Relaxed surfaces of TbPoF (P213)

Miller indices refer to the conventional cell with roughly a = 6.5 Å. A slab's termination, or an adsorbate's site, needn't be the most stable one. Unless it was free, the lattice is the bulk crystal's, which may come from another functional.

A (111) slab (12 F, 12 Po and 12 Tb atoms), relaxed in r2SCAN with the first 12 atoms held:
36
Lattice="9.2657 0 0 4.6329 8.0243 0 0 0 25.6238" pbc="T T F"
Po 10.253 2.105 11.473
Po 5.962 6.117 11.473
Po 11.582 7.826 11.473
Tb 7.706 3.576 12.513
Tb 11.582 4.886 12.513
Tb 8.509 7.588 12.513
F 9.266 5.35 12.614
Po 4.633 2.675 13.084
Tb 0 0 13.748
F 2.316 0.251 14.151
F 7.89 1.881 14.151
F 3.692 5.893 14.151
Po 6.207 0.818 7.478
Po 2.238 2.241 7.478
Po 5.454 4.966 7.478
Tb 8.584 2.243 8.819
Tb 12.297 6.313 8.819
Tb 6.916 7.493 8.819
F 0 0 8.943
Po 9.266 5.35 9.081
Tb 4.633 2.675 9.567
F 3.722 0.556 10.44
F 6.923 2.945 10.44
F 3.254 4.523 10.44
Po 10.552 3.306 15.284
Po 6.853 5.257 15.284
Po 10.392 7.485 15.284
Tb 3.124 0.779 16.173
Tb 7.029 2.316 16.173
Tb 3.745 4.929 16.173
F 4.633 2.675 16.765
Po 0 0 17.048
Tb 9.266 5.35 17.342
F 8.062 3.517 17.818
F 11.455 5.224 17.818
F 8.28 7.308 17.818

A (110) slab (12 F, 12 Po and 12 Tb atoms), relaxed in r2SCAN:
36
Lattice="6.5519 0 0 0 9.2657 0 0 0 28.9359" pbc="T T F"
Po 5.644 7.29 7.669
Po 4.309 3.288 8.405
F 2.193 5.97 8.881
Tb 5.91 0.802 9.146
F 1.082 2.363 9.452
Tb 0.411 4.85 9.455
F 4.048 0.039 10.074
Tb 3.763 6.889 10.118
Tb 2.708 1.738 10.971
F 5.562 5.632 11.018
Po 1.029 8.337 11.076
Po 2.322 4.683 11.996
Po 5.667 2.334 12.254
F 2.36 1.412 13.318
Po 4.268 7.949 13.3
Tb 6.061 5.42 13.368
Tb 0.603 0.041 14.09
F 1.022 6.993 14.284
F 4.298 4.59 14.652
Tb 3.879 2.275 14.846
F 5.636 0.905 15.618
Po 0.992 3.633 15.636
Tb 2.786 6.162 15.568
Po 2.391 9.248 16.682
Po 5.598 6.899 16.94
Po 4.304 3.246 17.86
F 2.286 5.95 17.918
Tb 5.983 0.578 17.965
Tb 0.487 4.693 18.817
F 0.772 2.278 18.862
Tb 3.687 6.733 19.481
F 4.358 9.219 19.484
Tb 2.634 1.514 19.79
F 5.468 5.612 20.055
Po 1.033 8.294 20.531
Po 2.368 4.292 21.267

A (221) slab (20 F, 20 Po and 20 Tb atoms), relaxed in r2SCAN with the first 24 atoms held:
60
Lattice="9.2657 0 0 4.6329 13.8986 0 0 0 27.2194" pbc="T T F"
Po 10.253 4.747 11.431
F 9.266 8.18 11.647
Tb 11.582 7.706 11.675
F 12.523 12.982 11.886
Tb 7.706 6.445 12.031
Tb 4.633 11.062 12.009
Po 6.949 2.531 12.058
F 6.949 11.413 12.329
Po 1.33 0.886 12.523
Po 4.633 5.734 12.827
F 3.692 9.121 12.978
Tb 3.877 2.584 13.123
Po 10.253 10.924 13.615
F 4.633 0.458 13.831
Tb 11.582 13.883 13.859
F 7.89 5.26 14.069
Tb 9.266 3.341 14.193
Po 6.949 8.708 14.242
Tb 7.706 12.622 14.215
F 2.316 3.692 14.513
Po 10.595 7.064 14.707
Po 4.633 11.911 15.011
F 8.325 1.399 15.161
Tb 3.877 8.761 15.307
Po 1.772 3.748 7.569
Po 5.786 2.575 8.017
Po 5.378 12.423 8.965
Tb 8.298 3.762 9.17
Tb 2.116 1.243 9.517
F 9.054 1.716 9.585
Tb 3.874 4.652 9.688
Po 11.503 10.195 9.807
Tb 7.481 0.04 9.876
F 3.144 6.679 9.887
F 7.245 5.442 10.106
Po 6.087 8.631 10.272
Po 9.126 13.35 10.407
F 3.574 2.816 10.882
Tb 8.55 10.314 11.019
Po 5.73 3.266 15.801
Tb 7.018 6.218 15.936
Tb 3.111 4.878 16.232
F 4.626 6.688 16.344
F 7.964 11.362 16.264
Tb 9.208 9.397 16.442
Po 2.091 0.922 16.6
F 11.628 9.733 16.667
Po 10.378 13.373 16.727
F 8.175 7.592 17.18
Po 9.307 4.317 17.323
Tb 8.164 1.35 17.437
Tb 12.404 11.4 18.054
F 3.562 3.926 18.234
Tb 7.723 12.28 18.304
Tb 4.494 1.931 18.396
Po 5.668 9.823 18.504
F 13.184 13.414 18.592
F 6.63 1.96 18.947
F 3.72 0.186 19.502
Po 9.82 10.341 19.487

A (211) slab (16 F, 16 Po and 16 Tb atoms), relaxed in r2SCAN with the first 20 atoms held:
48
Lattice="9.2657 0 0 0 11.3481 0 0 0 25.8548" pbc="T T F"
F 3.692 8.895 11.478
Po 1.33 6.217 11.702
Tb 3.073 3.474 11.835
Tb 4.633 11.039 11.808
Po 0 2.434 12.074
Tb 6.949 4.709 12.272
Po 6.949 7.828 12.272
F 6.949 11.141 12.272
F 4.633 5.113 12.523
F 3.257 1.33 12.815
Po 0.987 10 13.04
Tb 3.877 7.257 13.173
F 8.325 5.113 14.153
Po 5.962 2.434 14.377
Tb 0 7.257 14.483
Tb 7.706 11.039 14.51
Po 4.633 10 14.749
Tb 2.316 0.926 14.947
Po 2.316 4.046 14.947
F 2.316 7.359 14.947
Po 0.568 5.51 7.207
Tb 3.23 4.019 8.072
Po 4.591 6.609 8.468
F 8.499 1.373 8.854
Po 6.124 10.033 8.911
Po 2.375 0.209 9.314
Tb 8.846 3.417 9.303
Tb 7.699 7.356 9.338
F 0.132 8.812 9.492
F 2.009 3.603 9.759
Tb 2.365 8.543 9.762
Po 5.488 2.633 9.979
F 7.673 5.166 10.111
Tb 8.586 11.092 10.447
F 0.042 1.449 15.215
F 7.759 8.856 15.213
Po 5.653 6.193 15.527
Tb 8.403 3.516 15.91
F 3.404 1.654 16.754
Po 1.231 9.89 17.003
Tb 4.654 3.445 17.051
Tb 3.083 7.23 17.075
Tb 6.863 8.662 17.253
F 6.813 3.677 17.427
Po 9.203 6.223 17.531
Po 6.887 0.349 17.587
F 3.634 5.178 18.004
F 4.85 8.184 18.062
